Relaxed structures from a DFT study of Rh on Ga's site in InGaZnO4 (P2/m)

They can include metastable forms and reference structures, such as a clean host or a free molecule. Learned potentials proposed many of the starting structures, and made any amorphous part.

A periodic cell (Ga23In24O96RhZn24, charge +2), relaxed in HSE06:
168
Lattice="-9.4983 3.2922 -8.6329 -2.0037 -9.8765 8.6329 -7.7547 6.5843 8.6329" pbc="T T T"
O -11.442 4.932 -5.469
O -8.607 3.293 -5.332
In -10.483 -0.021 -4.28
In -7.62 1.645 -4.307
In -10.485 3.31 -4.288
O -6.628 -0.004 -3.308
O -12.397 3.287 -3.334
O -9.546 -1.661 -3.187
O -9.551 1.646 -3.203
Zn -12.444 0.003 -1.326
Zn -6.7 -0.002 -1.323
Zn -12.445 3.289 -1.332
Zn -6.691 3.293 -1.327
Zn -12.441 6.581 -1.33
Ga -9.556 -1.645 -1.233
Ga -9.554 1.644 -1.243
Ga -3.8 1.641 -1.238
Ga -9.552 4.941 -1.247
Ga -15.306 8.225 -1.247
O -10.465 0 -1.071
O -10.464 3.293 -1.061
O -10.466 -3.294 -1.038
O -4.689 -0.041 -0.955
O -7.712 -1.646 -0.926
O -13.462 1.648 -0.946
O -7.71 1.645 -0.939
O -13.464 4.937 -0.931
O -9.546 -4.921 0.935
O -9.552 -1.632 0.924
O -9.551 1.641 0.915
O -3.817 1.67 0.937
O -15.289 4.914 0.933
O -9.543 4.931 0.93
O -15.275 8.224 0.944
O -12.539 -3.261 1.043
O -6.806 -3.284 1.043
O -12.538 0.009 1.033
O -6.808 0.006 1.037
O -12.541 3.284 1.043
O -6.794 3.288 1.037
O -12.541 6.576 1.048
O -3.716 -1.64 1.095
O -1.057 -0.054 1.073
Ga -7.704 -4.939 1.249
Rh -1.94 -1.648 1.213
Ga -13.451 1.644 1.243
Ga -7.718 1.657 1.241
Ga -13.441 4.926 1.232
Zn -10.46 -6.582 1.346
Zn -4.877 -3.383 1.346
Zn -10.56 -3.272 1.333
Ga -13.455 -1.617 1.254
Ga -7.718 -1.638 1.255
Zn -10.57 0.007 1.335
Zn -4.882 0.101 1.348
Zn -10.565 3.287 1.298
Zn -16.205 6.57 1.355
O -7.699 -4.937 3.189
O -13.453 -1.639 3.195
O -7.707 -1.635 3.195
O -1.928 -1.648 3.18
O -13.453 1.636 3.195
O -7.706 1.65 3.19
O -13.454 4.935 3.185
O -7.691 4.935 3.177
O -13.449 8.239 3.19
O -10.606 -3.285 3.314
O -4.855 -3.289 3.304
O -10.614 0.007 3.323
O -4.861 0.003 3.306
O -16.348 3.282 3.334
O -10.605 3.283 3.292
O -4.851 3.294 3.315
O -16.353 6.575 3.313
O -10.604 6.593 3.291
In -9.616 4.937 4.233
In -6.753 -6.583 4.334
In -9.625 -4.929 4.315
In -3.882 -4.943 4.33
In -12.5 -3.279 4.316
In -6.763 -3.289 4.323
In -15.376 -1.646 4.324
In -9.633 -1.638 4.328
In -3.9 -1.645 4.33
In -12.504 0.003 4.337
In -6.767 0.005 4.332
In -15.375 1.638 4.336
In -9.632 1.648 4.305
In -3.882 1.65 4.322
In -12.508 3.279 4.271
In -6.752 3.292 4.304
In -15.369 4.926 4.336
In -12.507 6.592 4.269
O -8.658 -6.582 5.316
O -2.903 -6.596 5.327
O -14.398 -3.301 5.315
O -8.657 -3.286 5.321
O -2.898 -3.286 5.301
O -14.402 -0.004 5.335
O -8.666 0.021 5.337
O -14.375 3.287 5.338
O -8.666 3.313 5.313
O -11.555 -4.929 5.437
O -5.805 -4.935 5.438
O -11.557 -1.64 5.449
O -5.81 -1.641 5.436
O -5.813 1.655 5.447
O -11.537 4.937 5.401
O -5.795 -8.261 5.465
O -17.314 1.624 5.459
O -11.545 1.679 5.472
Zn -2.942 -6.577 7.316
Zn -8.692 -3.29 7.309
Zn -14.445 -0.001 7.32
Zn -8.691 -0.005 7.321
Zn -14.454 3.294 7.318
Zn -8.679 3.269 7.253
Ga -11.58 4.938 7.259
Zn -8.679 6.601 7.253
Ga -5.804 -4.935 7.388
Ga -11.554 -1.643 7.391
Ga -5.807 -1.649 7.392
Ga -17.31 1.648 7.396
Ga -5.808 1.636 7.39
Ga -11.552 1.653 7.4
O -6.708 -6.591 7.581
O -12.467 -3.29 7.595
O -6.715 -3.293 7.582
O -18.236 -0.007 7.649
O -12.458 0.011 7.597
O -6.718 -0.003 7.588
O -6.735 3.289 7.643
O -9.715 -4.937 7.703
O -3.962 -4.937 7.691
O -15.47 -1.651 7.707
O -9.713 -1.644 7.711
O -15.468 1.646 7.717
O -12.441 3.333 7.688
O -3.951 -8.258 7.781
O -9.702 1.672 7.791
O -9.75 4.934 7.796
O -5.792 -4.932 9.556
O -5.79 -1.653 9.559
O -11.542 -1.649 9.565
O -11.566 1.626 9.584
O -8.786 -3.302 9.677
O -14.546 0.001 9.671
O -8.781 -0.029 9.689
O -8.806 3.342 9.723
Ga -4 -8.135 9.89
Ga -9.703 -4.941 9.853
Zn -12.563 -3.298 9.927
Ga -15.432 -1.651 9.872
Ga -9.703 -1.673 9.878
Ga -9.746 1.551 9.9
Zn -6.836 -6.544 9.962
Zn -6.811 -3.29 9.962
Zn -12.583 -0.035 9.969
Zn -6.802 -0.023 9.98
O -9.705 -1.655 11.829
O -9.696 1.644 11.812
O -6.851 -3.297 11.953
O -12.613 -0.002 11.956
In -8.751 -3.3 12.937
In -11.631 -1.649 12.936
In -8.751 -0.017 12.965
O -10.669 -3.315 13.946
O -7.824 -4.944 14.088

A periodic cell (Ga23In24O96RhZn24, charge +1, net moment 1 μB), relaxed in HSE06:
168
Lattice="-9.4983 3.2922 -8.6329 -2.0037 -9.8765 8.6329 -7.7547 6.5843 8.6329" pbc="T T T"
O -11.457 4.964 -5.431
O -8.606 3.298 -5.334
In -10.486 -0.019 -4.294
In -7.625 1.646 -4.319
In -10.487 3.311 -4.3
O -6.636 -0.002 -3.308
O -12.394 3.286 -3.327
O -9.543 -1.655 -3.182
O -9.545 1.648 -3.196
Zn -12.44 0.012 -1.33
Zn -6.684 -0.001 -1.323
Ga -3.806 1.659 -1.252
Zn -12.44 3.289 -1.331
Zn -6.695 3.295 -1.333
Zn -12.451 6.585 -1.316
Ga -9.549 -1.642 -1.232
Ga -9.547 1.646 -1.245
Ga -9.554 4.939 -1.244
Ga -15.321 8.226 -1.24
O -10.462 0.004 -1.056
O -10.462 3.291 -1.052
O -10.465 -3.286 -1.037
O -4.684 -0.02 -0.986
O -7.703 -1.643 -0.924
O -7.703 1.644 -0.933
O -13.463 1.652 -0.938
O -13.464 4.932 -0.931
O -9.539 -4.918 0.932
O -9.536 -1.633 0.926
O -9.538 1.644 0.922
O -3.805 1.684 0.932
O -15.29 4.914 0.936
O -9.546 4.934 0.932
O -15.316 8.225 0.942
O -6.775 -3.285 1.038
O -12.541 -3.246 1.041
O -3.697 -1.638 0.982
O -12.536 0.015 1.042
O -6.777 0.003 1.04
O -1.069 0.108 1.044
O -12.538 3.289 1.048
O -6.793 3.291 1.043
O -12.552 6.58 1.046
Ga -7.694 -4.932 1.242
Ga -7.695 -1.641 1.242
Rh -1.852 -1.649 1.192
Ga -7.699 1.647 1.242
Ga -13.453 1.65 1.246
Ga -13.447 4.929 1.242
Zn -10.527 -6.561 1.326
Zn -10.56 -3.271 1.327
Zn -4.809 -3.34 1.322
Ga -13.458 -1.611 1.253
Zn -10.562 0.007 1.329
Zn -4.814 0.056 1.324
Zn -10.56 3.285 1.313
Zn -16.275 6.553 1.336
O -7.697 -4.933 3.183
O -13.46 -1.634 3.198
O -7.698 -1.643 3.184
O -1.892 -1.647 3.182
O -13.458 1.644 3.195
O -7.701 1.645 3.19
O -13.448 4.934 3.195
O -7.7 4.933 3.188
O -13.461 8.232 3.184
O -10.611 -3.285 3.311
O -4.84 -3.286 3.294
O -10.611 0.004 3.317
O -4.842 0.001 3.298
O -16.353 3.286 3.331
O -10.604 3.285 3.306
O -4.856 3.298 3.32
O -16.353 6.574 3.312
O -10.607 6.584 3.305
In -6.758 -6.582 4.316
In -9.626 -4.929 4.308
In -3.88 -4.942 4.323
In -12.506 -3.276 4.33
In -6.75 -3.288 4.309
In -15.383 -1.642 4.328
In -9.629 -1.644 4.314
In -3.876 -1.644 4.309
In -12.509 0.003 4.326
In -6.752 -0.001 4.311
In -15.378 1.643 4.333
In -9.63 1.642 4.315
In -3.88 1.653 4.327
In -12.504 3.285 4.296
In -6.755 3.289 4.313
In -15.373 4.93 4.332
In -9.62 4.935 4.275
In -12.507 6.588 4.292
O -8.659 -6.581 5.31
O -2.906 -6.591 5.326
O -14.409 -3.286 5.332
O -8.65 -3.289 5.312
O -2.895 -3.282 5.305
O -14.408 0 5.335
O -8.651 0 5.316
O -14.384 3.291 5.338
O -8.661 3.296 5.322
O -5.819 -8.246 5.444
O -11.552 -4.929 5.441
O -5.804 -4.933 5.43
O -11.556 -1.64 5.446
O -5.798 -1.644 5.429
O -5.808 1.645 5.442
O -11.529 4.937 5.44
O -17.311 1.634 5.459
O -11.563 1.66 5.452
Zn -2.946 -6.56 7.312
Zn -8.695 -3.298 7.299
Zn -14.455 -0.005 7.32
Zn -8.695 -0.027 7.302
Zn -8.686 3.231 7.285
Zn -14.437 3.296 7.321
Ga -11.54 4.939 7.331
Zn -8.687 6.639 7.286
Ga -5.807 -4.929 7.381
Ga -11.558 -1.65 7.39
Ga -5.804 -1.649 7.381
Ga -11.557 1.633 7.388
Ga -5.806 1.631 7.388
Ga -17.306 1.655 7.4
O -6.719 -6.576 7.575
O -12.473 -3.294 7.593
O -6.718 -3.288 7.578
O -18.229 0.005 7.629
O -12.473 -0.004 7.593
O -6.719 -0.008 7.585
O -6.725 3.278 7.619
O -3.974 -8.206 7.701
O -9.717 -4.94 7.704
O -3.967 -4.917 7.691
O -9.719 -1.661 7.704
O -15.485 -1.649 7.719
O -9.721 1.616 7.706
O -15.462 1.652 7.714
O -12.435 3.313 7.655
O -9.68 4.934 7.777
O -5.796 -4.928 9.559
O -11.548 -1.656 9.565
O -5.793 -1.653 9.562
O -11.555 1.612 9.573
O -8.79 -3.308 9.682
O -14.556 -0.004 9.674
O -8.787 -0.047 9.687
O -8.814 3.181 9.682
Ga -3.989 -8.131 9.908
Ga -9.707 -4.945 9.868
Zn -12.573 -3.299 9.945
Ga -9.709 -1.68 9.885
Ga -15.466 -1.65 9.871
Ga -9.734 1.545 9.912
Zn -6.832 -6.55 9.965
Zn -6.816 -3.288 9.965
Zn -12.586 -0.031 9.964
Zn -6.81 -0.021 9.974
O -9.711 -1.66 11.835
O -9.708 1.621 11.841
O -6.859 -3.292 11.956
O -12.614 -0.006 11.951
In -8.759 -3.298 12.95
In -11.637 -1.649 12.952
In -8.756 -0.016 12.97
O -10.668 -3.307 13.957
O -7.826 -4.941 14.089

A periodic cell (Ga23In24O96RhZn24, net moment 2 μB), relaxed in HSE06:
168
Lattice="-9.4983 3.2922 -8.6329 -2.0037 -9.8765 8.6329 -7.7547 6.5843 8.6329" pbc="T T T"
O -11.451 4.948 -5.442
O -8.599 3.291 -5.32
In -10.496 -0.007 -4.313
In -7.625 1.646 -4.316
In -10.497 3.299 -4.316
O -6.654 -0.002 -3.314
O -12.399 3.292 -3.32
O -9.552 -1.647 -3.189
O -9.555 1.647 -3.195
Zn -12.443 0.01 -1.328
Zn -6.706 0.011 -1.325
Ga -3.814 1.664 -1.258
Zn -12.439 3.293 -1.329
Zn -6.698 3.295 -1.328
Zn -12.439 6.581 -1.327
Ga -9.553 -1.643 -1.242
Ga -9.557 1.65 -1.248
Ga -9.553 4.937 -1.246
Ga -15.294 8.228 -1.246
O -4.731 0.03 -1.065
O -10.462 -3.29 -1.044
O -10.464 0.004 -1.046
O -10.464 3.295 -1.049
O -7.71 -1.644 -0.928
O -13.463 1.653 -0.933
O -7.719 1.655 -0.932
O -13.452 4.935 -0.935
O -9.534 -4.926 0.925
O -9.545 -1.64 0.927
O -3.935 -1.644 0.857
O -9.551 1.653 0.933
O -3.793 1.658 0.933
O -15.272 4.921 0.933
O -9.545 4.935 0.938
O -15.289 8.228 0.932
O -12.541 -3.257 1.036
O -6.802 -3.295 1.04
O -12.541 0.012 1.044
O -6.811 0.013 1.048
O -0.964 0.134 0.975
O -12.534 3.291 1.048
O -12.536 6.58 1.049
O -6.798 3.293 1.052
Ga -7.699 -4.94 1.243
Ga -13.458 -1.624 1.242
Ga -7.703 -1.644 1.241
Rh -1.944 -1.65 1.188
Ga -13.453 1.653 1.247
Zn -10.53 -6.574 1.33
Zn -10.562 -3.288 1.319
Zn -4.834 -3.325 1.327
Zn -10.562 0.004 1.325
Zn -4.839 0.036 1.325
Ga -7.715 1.655 1.255
Zn -10.562 3.294 1.341
Ga -13.438 4.934 1.253
Zn -16.275 6.568 1.332
O -7.701 -4.937 3.189
O -13.457 -1.641 3.188
O -7.7 -1.647 3.187
O -1.945 -1.647 3.2
O -13.456 1.651 3.191
O -7.71 1.654 3.203
O -13.442 4.937 3.201
O -7.708 4.936 3.209
O -13.453 8.226 3.189
O -10.607 -3.293 3.307
O -4.853 -3.293 3.311
O -10.603 0.002 3.312
O -4.854 0.001 3.309
O -16.359 3.294 3.31
O -10.603 3.295 3.33
O -4.861 3.293 3.313
O -16.353 6.584 3.315
O -10.602 6.579 3.329
In -6.755 -6.582 4.304
In -9.629 -4.937 4.315
In -3.878 -4.94 4.315
In -12.505 -3.288 4.317
In -6.754 -3.292 4.315
In -15.382 -1.645 4.311
In -9.63 -1.648 4.31
In -3.882 -1.645 4.317
In -12.507 -0.001 4.307
In -6.755 -0.001 4.313
In -15.382 1.646 4.313
In -9.631 1.645 4.336
In -3.878 1.649 4.313
In -12.505 3.291 4.33
In -6.757 3.291 4.336
In -15.38 4.936 4.316
In -9.628 4.937 4.338
In -12.505 6.585 4.327
O -8.653 -6.584 5.316
O -2.9 -6.579 5.321
O -14.405 -3.289 5.317
O -8.654 -3.293 5.316
O -2.901 -3.29 5.316
O -14.405 0 5.316
O -8.65 -0.01 5.317
O -14.41 3.293 5.319
O -5.815 -8.221 5.432
O -11.556 -4.936 5.438
O -5.807 -4.937 5.437
O -11.557 -1.647 5.437
O -5.805 -1.646 5.44
O -11.565 1.635 5.433
O -5.802 1.637 5.44
O -17.306 1.65 5.442
O -8.658 3.294 5.356
O -11.551 4.938 5.471
Zn -2.946 -6.564 7.308
Zn -8.699 -3.301 7.305
Zn -14.447 -0.005 7.303
Zn -8.696 -0.025 7.305
Zn -14.455 3.287 7.307
Ga -5.81 -4.931 7.383
Ga -11.557 -1.656 7.384
Ga -5.806 -1.646 7.388
Ga -17.303 1.648 7.388
Ga -11.565 1.627 7.377
Ga -5.794 1.639 7.387
Zn -8.683 3.251 7.35
Ga -11.606 4.939 7.41
Zn -8.687 6.62 7.35
O -6.726 -6.571 7.591
O -12.467 -3.298 7.586
O -6.721 -3.288 7.586
O -18.196 -0.002 7.575
O -12.472 -0.016 7.593
O -6.716 -0.001 7.591
O -12.481 3.262 7.566
O -6.69 3.287 7.577
O -3.985 -8.194 7.675
O -9.719 -4.941 7.702
O -3.971 -4.919 7.697
O -15.457 -1.651 7.708
O -9.72 -1.664 7.7
O -15.462 1.639 7.699
O -9.732 1.604 7.676
O -9.731 4.935 7.776
O -5.799 -4.931 9.564
O -11.548 -1.658 9.569
O -5.794 -1.65 9.561
O -11.544 1.636 9.566
O -8.713 3.154 9.609
O -8.798 -3.307 9.685
O -14.545 -0.001 9.682
O -8.794 -0.041 9.681
Ga -3.957 -8.179 9.88
Ga -9.711 -4.944 9.893
Ga -9.711 -1.671 9.89
Ga -15.45 -1.65 9.877
Ga -9.705 1.593 9.884
Zn -6.822 -6.574 9.957
Zn -12.565 -3.298 9.972
Zn -6.819 -3.29 9.961
Zn -12.565 -0.012 9.956
Zn -6.814 -0.004 9.954
O -9.713 -1.66 11.839
O -9.706 1.639 11.826
O -6.866 -3.29 11.948
O -12.604 -0.003 11.945
In -8.762 -3.295 12.971
In -11.634 -1.648 12.968
In -8.757 -0.004 12.951
O -10.663 -3.299 13.989
O -7.802 -4.94 14.074

A periodic cell (Ga23In24O96RhZn24, charge +2), relaxed in DD-r2SCAN (24.7% exact exchange):
168
Lattice="-9.4467 3.2725 -8.5453 -1.9887 -9.8174 8.5453 -7.7065 6.545 8.5453" pbc="T T T"
O -11.377 4.9 -5.409
O -8.562 3.274 -5.275
In -7.578 1.636 -4.259
In -10.424 -0.021 -4.224
In -10.426 3.291 -4.232
O -6.588 -0.004 -3.268
O -12.328 3.269 -3.287
O -9.495 1.637 -3.159
O -9.491 -1.653 -3.147
Zn -12.371 0.001 -1.297
Zn -6.658 -0.003 -1.299
Zn -12.373 3.271 -1.303
Zn -6.65 3.273 -1.301
Zn -12.37 6.544 -1.305
Ga -9.502 -1.637 -1.21
Ga -9.5 1.634 -1.219
Ga -3.779 1.629 -1.218
Ga -9.499 4.913 -1.224
Ga -15.222 8.177 -1.225
O -10.404 -0.001 -1.052
O -10.406 -3.275 -1.02
O -10.404 3.275 -1.042
O -7.667 -1.636 -0.915
O -4.658 -0.044 -0.939
O -13.388 1.638 -0.934
O -7.665 1.634 -0.926
O -13.391 4.91 -0.92
O -9.489 -4.893 0.93
O -9.494 -1.623 0.918
O -9.492 1.63 0.909
O -3.79 1.656 0.932
O -15.202 4.887 0.926
O -9.485 4.903 0.924
O -15.189 8.176 0.938
O -6.765 -3.264 1.032
O -12.466 -3.244 1.033
O -12.466 0.008 1.02
O -6.766 0.004 1.026
O -12.471 3.266 1.029
O -6.753 3.268 1.024
O -12.471 6.54 1.036
O -3.697 -1.631 1.103
O -1.048 -0.051 1.068
Ga -7.657 -4.908 1.234
Ga -13.375 -1.609 1.237
Ga -7.671 -1.628 1.239
Rh -1.927 -1.638 1.206
Ga -13.373 1.634 1.225
Ga -7.668 1.645 1.224
Ga -13.365 4.899 1.214
Zn -10.407 -6.541 1.328
Zn -4.847 -3.357 1.328
Zn -10.5 -3.253 1.314
Zn -10.511 0.006 1.314
Zn -4.851 0.094 1.329
Zn -10.506 3.267 1.273
Zn -16.119 6.531 1.337
O -13.378 4.906 3.149
O -7.642 4.906 3.139
O -7.653 -4.907 3.158
O -13.374 -1.629 3.162
O -7.661 -1.625 3.163
O -1.914 -1.637 3.162
O -13.375 1.625 3.159
O -7.659 1.64 3.155
O -13.373 8.193 3.156
O -10.543 -3.266 3.28
O -4.825 -3.268 3.273
O -10.552 0.006 3.286
O -4.83 0.002 3.275
O -16.252 3.263 3.299
O -10.544 3.262 3.251
O -4.82 3.274 3.28
O -16.26 6.537 3.282
O -10.542 6.556 3.25
In -12.434 3.26 4.223
In -9.56 4.908 4.18
In -12.434 6.554 4.221
In -6.713 -6.543 4.294
In -9.568 -4.899 4.276
In -3.858 -4.912 4.291
In -12.427 -3.259 4.275
In -6.722 -3.269 4.283
In -15.286 -1.636 4.283
In -9.576 -1.628 4.287
In -3.876 -1.635 4.297
In -12.431 0.004 4.295
In -6.726 0.006 4.291
In -15.285 1.628 4.294
In -9.575 1.639 4.258
In -3.859 1.64 4.283
In -6.711 3.273 4.26
In -15.278 4.897 4.295
O -2.885 -6.558 5.279
O -8.605 -6.542 5.27
O -14.313 -3.28 5.268
O -8.605 -3.265 5.274
O -2.881 -3.268 5.259
O -14.316 -0.003 5.287
O -8.615 0.023 5.288
O -14.287 3.267 5.289
O -8.616 3.296 5.257
O -11.468 4.908 5.34
O -5.76 -8.213 5.413
O -11.486 -4.896 5.391
O -5.77 -4.906 5.39
O -11.489 -1.629 5.4
O -5.778 -1.631 5.39
O -17.213 1.614 5.408
O -5.78 1.648 5.398
O -11.477 1.671 5.419
Zn -8.637 -3.269 7.246
Zn -8.627 3.253 7.182
Ga -11.511 4.909 7.182
Zn -8.627 6.559 7.182
Zn -2.921 -6.541 7.252
Ga -5.77 -4.906 7.322
Ga -11.486 -1.63 7.325
Ga -5.774 -1.639 7.327
Zn -14.357 0 7.256
Zn -8.638 -0.002 7.256
Ga -17.21 1.638 7.33
Ga -11.484 1.646 7.332
Ga -5.777 1.629 7.325
Zn -14.364 3.274 7.254
O -6.665 -6.554 7.511
O -12.392 -3.268 7.526
O -6.673 -3.274 7.513
O -12.383 0.015 7.525
O -6.678 -0.002 7.518
O -9.656 -4.907 7.627
O -3.938 -4.911 7.617
O -15.382 -1.639 7.631
O -9.656 -1.631 7.634
O -18.132 -0.006 7.576
O -15.378 1.638 7.639
O -12.363 3.317 7.616
O -6.698 3.271 7.571
O -3.925 -8.212 7.703
O -9.644 1.667 7.712
O -9.695 4.905 7.712
O -5.754 -4.904 9.463
O -11.47 -1.634 9.47
O -5.753 -1.642 9.465
O -11.493 1.62 9.491
O -8.731 -3.28 9.576
O -14.46 0.003 9.571
O -8.727 -0.025 9.589
O -8.75 3.32 9.628
Ga -9.64 -4.911 9.747
Ga -3.969 -8.09 9.789
Zn -12.49 -3.275 9.816
Ga -9.641 -1.661 9.773
Ga -15.34 -1.638 9.768
Ga -9.683 1.546 9.799
Zn -6.792 -6.508 9.855
Zn -6.77 -3.271 9.855
Zn -12.508 -0.03 9.861
Zn -6.761 -0.021 9.872
O -9.643 -1.643 11.707
O -9.635 1.637 11.695
O -6.806 -3.277 11.83
O -12.537 0 11.833
In -8.696 -3.279 12.805
In -11.56 -1.639 12.803
In -8.696 -0.017 12.836
O -10.603 -3.297 13.803
O -7.776 -4.913 13.95

A periodic cell (Ga23In24O96RhZn24, charge +1, net moment 1 μB), relaxed in DD-r2SCAN (24.7% exact exchange):
168
Lattice="-9.4467 3.2725 -8.5453 -1.9887 -9.8174 8.5453 -7.7065 6.545 8.5453" pbc="T T T"
O -11.392 4.933 -5.377
O -8.559 3.278 -5.279
In -7.583 1.636 -4.272
In -10.426 -0.02 -4.243
In -10.428 3.293 -4.249
O -6.597 -0.002 -3.271
O -12.324 3.268 -3.284
O -9.49 1.638 -3.155
O -9.488 -1.647 -3.145
Zn -12.366 0.011 -1.304
Zn -6.641 -0.002 -1.3
Zn -12.367 3.271 -1.305
Zn -6.654 3.274 -1.309
Zn -12.378 6.548 -1.294
Ga -9.494 -1.634 -1.212
Ga -9.492 1.635 -1.223
Ga -3.786 1.648 -1.232
Ga -9.501 4.911 -1.223
Ga -15.237 8.178 -1.222
O -10.404 -3.267 -1.022
O -10.4 0.001 -1.04
O -4.654 -0.024 -0.973
O -10.4 3.271 -1.036
O -7.658 -1.635 -0.915
O -13.387 1.642 -0.928
O -7.657 1.631 -0.922
O -13.388 4.904 -0.922
O -9.48 -4.889 0.925
O -9.478 -1.625 0.919
O -9.48 1.633 0.914
O -3.782 1.671 0.925
O -15.201 4.886 0.926
O -9.488 4.906 0.924
O -15.229 8.176 0.934
O -6.734 -3.266 1.026
O -12.467 -3.227 1.028
O -3.675 -1.63 0.981
O -12.463 0.015 1.027
O -6.735 0.001 1.028
O -1.056 0.111 1.033
O -12.466 3.27 1.032
O -6.753 3.27 1.028
O -12.48 6.543 1.032
Ga -7.647 -4.902 1.225
Ga -13.378 -1.602 1.234
Ga -7.647 -1.632 1.226
Rh -1.837 -1.639 1.182
Ga -13.373 1.64 1.226
Ga -7.651 1.635 1.223
Ga -13.368 4.901 1.222
Zn -10.469 -6.52 1.307
Zn -10.5 -3.253 1.306
Zn -4.781 -3.316 1.304
Zn -10.501 0.005 1.307
Zn -4.785 0.051 1.306
Zn -10.5 3.265 1.289
Zn -16.185 6.514 1.316
O -7.65 -4.903 3.15
O -13.38 -1.624 3.162
O -7.651 -1.634 3.151
O -1.879 -1.637 3.16
O -13.379 1.634 3.158
O -7.654 1.634 3.154
O -13.37 4.905 3.157
O -7.651 4.903 3.15
O -13.383 8.185 3.15
O -10.548 -3.266 3.275
O -4.81 -3.266 3.261
O -10.548 0.003 3.279
O -4.812 0 3.265
O -16.257 3.267 3.292
O -10.541 3.264 3.265
O -4.825 3.278 3.282
O -16.258 6.535 3.278
O -10.545 6.547 3.265
In -12.429 3.265 4.249
In -9.562 4.906 4.225
In -12.433 6.549 4.245
In -6.718 -6.543 4.275
In -9.569 -4.9 4.266
In -3.856 -4.913 4.282
In -12.432 -3.256 4.287
In -6.709 -3.269 4.268
In -15.293 -1.633 4.283
In -9.571 -1.634 4.272
In -3.852 -1.635 4.273
In -12.434 0.003 4.282
In -6.711 -0.001 4.269
In -15.287 1.633 4.288
In -9.573 1.632 4.269
In -3.855 1.643 4.285
In -6.714 3.269 4.269
In -15.281 4.901 4.288
O -2.887 -6.553 5.276
O -8.607 -6.541 5.263
O -14.323 -3.265 5.282
O -8.598 -3.269 5.263
O -2.877 -3.264 5.26
O -14.322 0 5.283
O -8.599 0.001 5.267
O -14.297 3.271 5.286
O -8.61 3.278 5.268
O -5.784 -8.198 5.392
O -11.483 -4.897 5.392
O -5.769 -4.904 5.381
O -11.487 -1.629 5.394
O -5.763 -1.634 5.38
O -17.209 1.623 5.406
O -5.773 1.636 5.391
O -11.495 1.651 5.398
O -11.462 4.907 5.38
Zn -2.924 -6.521 7.247
Zn -8.64 -3.279 7.235
Zn -8.64 -0.026 7.238
Zn -8.633 3.212 7.215
Zn -8.634 6.6 7.217
Ga -5.772 -4.901 7.314
Ga -11.491 -1.639 7.322
Ga -5.77 -1.638 7.315
Zn -14.368 -0.004 7.253
Ga -17.204 1.644 7.331
Ga -11.491 1.625 7.319
Ga -5.772 1.623 7.32
Zn -14.347 3.276 7.254
Ga -11.47 4.909 7.255
O -6.677 -6.538 7.504
O -12.398 -3.273 7.521
O -6.676 -3.269 7.507
O -12.399 -0.003 7.519
O -6.677 -0.007 7.513
O -6.685 3.26 7.544
O -3.949 -8.157 7.624
O -9.659 -4.911 7.626
O -3.943 -4.889 7.615
O -9.661 -1.651 7.626
O -15.397 -1.637 7.64
O -18.121 0.005 7.553
O -15.371 1.643 7.634
O -9.664 1.607 7.628
O -12.358 3.297 7.579
O -9.623 4.905 7.687
O -5.757 -4.899 9.463
O -11.476 -1.643 9.469
O -5.754 -1.642 9.465
O -11.484 1.605 9.477
O -8.735 -3.287 9.579
O -14.469 -0.003 9.573
O -8.733 -0.046 9.585
O -8.755 3.158 9.582
Ga -3.96 -8.083 9.802
Ga -9.644 -4.916 9.76
Zn -12.499 -3.277 9.833
Ga -9.648 -1.669 9.777
Ga -15.374 -1.638 9.766
Ga -9.673 1.536 9.805
Zn -6.79 -6.513 9.855
Zn -6.774 -3.269 9.855
Zn -12.512 -0.028 9.855
Zn -6.769 -0.019 9.864
O -9.65 -1.649 11.711
O -9.647 1.613 11.719
O -6.814 -3.272 11.83
O -12.537 -0.004 11.827
In -8.703 -3.278 12.816
In -11.565 -1.639 12.819
In -8.7 -0.016 12.837
O -10.601 -3.288 13.816
O -7.776 -4.912 13.948
